Relaxed point defects in ZrTa2B6 (P6/mmm)

Each is one defect in a periodic cell, named by the atoms that it adds and removes. Nearby atoms may have rearranged, and its site needn't be the most stable one. Unless it was free, the lattice is the bulk crystal's, which may come from another functional.

One interstitial H atom (B12HTa4Zr2), relaxed in r2SCAN with the lattice free:
19
Lattice="2.6976 4.6726 -0.0007 0 9.3452 0.0001 -0.0018 0 6.8693" pbc="T T T"
B 0.882 1.554 1.697
B 1.766 3.094 1.699
B 0.853 4.663 1.694
B 1.766 6.233 1.699
B 0.882 7.773 1.697
B 1.784 9.336 1.765
Zr 2.662 4.663 3.408
Ta 2.671 7.773 3.392
Ta 2.671 10.898 3.392
B 0.867 1.576 5.089
B 1.762 3.091 5.106
B 0.869 4.663 5.082
B 1.762 6.235 5.106
B 0.867 7.751 5.089
B 1.784 9.336 5.063
H 1.815 9.336 6.52
Zr 2.635 4.663 6.839
Ta 2.692 7.738 6.868
Ta 2.692 10.933 6.868
